Relaxed surfaces of Mg2VN3 (Cmc21)

Miller indices refer to the conventional cell with roughly a = 9.9 Å, b = 5.7 Å, c = 5.1 Å. A slab's termination, or an adsorbate's site, needn't be the most stable one. Unless it was free, the lattice is the bulk crystal's, which may come from another functional.

A (100) slab (12 Mg, 18 N and 6 V atoms), relaxed in r2SCAN+rVV10:
36
Lattice="5.0131 0 0 0 5.7905 0 0 0 27.6569" pbc="T T F"
Mg 2.485 0.901 7.427
N 0.452 1.06 7.428
N 2.958 4.731 7.428
Mg 4.991 4.89 7.427
V 0.013 1.94 8.874
N 3.182 2.101 8.898
N 0.675 3.689 8.898
V 2.52 3.851 8.874
N 0.45 1.065 10.356
N 2.956 4.726 10.356
Mg 2.56 0.962 10.541
Mg 0.054 4.828 10.541
Mg 0.054 1.932 12.197
Mg 2.561 3.858 12.197
N 2.96 1.834 12.367
N 0.454 3.956 12.367
N 0.685 0.788 13.828
V 2.523 0.951 13.828
V 0.017 4.84 13.828
N 3.192 5.003 13.828
N 2.96 1.834 15.29
N 0.454 3.956 15.29
Mg 0.054 1.932 15.46
Mg 2.561 3.858 15.46
Mg 2.56 0.962 17.115
Mg 0.054 4.828 17.115
N 0.45 1.065 17.301
N 2.956 4.726 17.301
V 0.013 1.94 18.783
N 3.182 2.101 18.759
N 0.675 3.689 18.759
V 2.52 3.851 18.783
Mg 2.485 0.901 20.23
N 0.452 1.06 20.229
N 2.958 4.731 20.229
Mg 4.991 4.89 20.23

A (010) slab (16 Mg, 24 N and 8 V atoms), relaxed in r2SCAN+rVV10:
48
Lattice="5.0131 0 0 0 9.8477 0 0 0 24.5659" pbc="T T F"
N 0.785 0 7.312
V 2.461 0 7.489
N 0.457 3.464 7.586
N 0.457 6.383 7.586
Mg 2.456 3.288 7.678
Mg 2.456 6.56 7.678
N 2.975 1.463 8.323
N 2.975 8.385 8.323
Mg 0.057 1.615 8.38
V 0 4.924 8.415
Mg 0.057 8.233 8.38
N 3.154 4.924 8.604
N 0.679 4.924 10.197
N 0.454 1.457 10.433
Mg 2.559 1.62 10.373
V 2.493 4.924 10.359
Mg 2.559 8.228 10.373
N 0.454 8.39 10.433
N 2.95 3.453 11.224
N 2.95 6.395 11.224
V 0.021 0 11.321
Mg 0.046 3.296 11.313
Mg 0.046 6.552 11.313
N 3.197 0 11.5
N 0.69 0 13.066
V 2.527 0 13.245
Mg 2.552 3.296 13.253
N 0.444 3.453 13.341
N 0.444 6.395 13.341
Mg 2.552 6.552 13.253
N 2.961 1.457 14.133
N 2.961 8.39 14.133
Mg 0.053 1.62 14.193
V 4.999 4.924 14.207
Mg 0.053 8.228 14.193
N 3.185 4.924 14.369
N 0.647 4.924 15.962
N 0.468 1.463 16.243
Mg 2.564 1.615 16.186
V 2.506 4.924 16.151
Mg 2.564 8.233 16.186
N 0.468 8.385 16.243
Mg 4.963 3.288 16.888
Mg 4.963 6.56 16.888
N 2.963 3.464 16.979
N 2.963 6.383 16.979
V 4.967 0 17.076
N 3.292 0 17.254
